Relaxed point defects in CuTa5Au4 (Cmmm)

Each is one defect in a periodic cell, named by the atoms that it adds and removes. Nearby atoms may have rearranged, and its site needn't be the most stable one. Unless it was free, the lattice is the bulk crystal's, which may come from another functional.

One Cu vacancy (Au24Cu5Ta30), relaxed in PBEsol:
59
Lattice="0 0 -9.375 7.6018 7.0359 0 7.6018 -7.0359 0" pbc="T T T"
Ta 1.477 0 -7.079
Ta 13.726 0 -7.079
Ta 7.602 -4.67 -7.008
Au 3.045 -2.345 -7.043
Ta 6.089 -2.342 -7.03
Ta 9.114 -2.342 -7.03
Au 12.158 -2.345 -7.043
Au 4.55 0 -7.023
Ta 7.602 0 -7.027
Au 10.653 0 -7.023
Au 3.045 2.345 -7.043
Ta 6.089 2.342 -7.03
Ta 9.114 2.342 -7.03
Au 12.158 2.345 -7.043
Ta 7.602 4.67 -7.008
Ta 6.093 -4.693 -4.688
Ta 9.111 -4.693 -4.688
Cu 7.602 -2.356 -4.688
Au 4.617 -2.341 -4.688
Au 10.587 -2.341 -4.688
Cu 0 0 -4.688
Au 2.945 0 -4.688
Ta 6.102 0 -4.688
Ta 9.101 0 -4.688
Au 12.258 0 -4.688
Au 4.617 2.341 -4.688
Au 10.587 2.341 -4.688
Cu 7.602 2.356 -4.688
Ta 6.093 4.693 -4.688
Ta 9.111 4.693 -4.688
Ta 7.602 -4.67 -2.367
Au 4.55 0 -2.352
Au 10.653 0 -2.352
Ta 7.602 4.67 -2.367
Au 3.045 -2.345 -2.332
Ta 6.089 -2.342 -2.345
Ta 9.114 -2.342 -2.345
Au 12.158 -2.345 -2.332
Ta 1.477 0 -2.296
Ta 7.602 0 -2.348
Ta 13.726 0 -2.296
Au 3.045 2.345 -2.332
Ta 6.089 2.342 -2.345
Ta 9.114 2.342 -2.345
Au 12.158 2.345 -2.332
Ta 6.143 -4.756 0
Ta 9.06 -4.756 0
Au 4.656 -2.373 0
Cu 7.602 -2.368 0
Au 10.547 -2.373 0
Au 3 0 0
Ta 6.109 0 0
Ta 9.094 0 0
Au 12.203 0 0
Au 4.656 2.373 0
Cu 7.602 2.368 0
Au 10.547 2.373 0
Ta 6.143 4.756 0
Ta 9.06 4.756 0
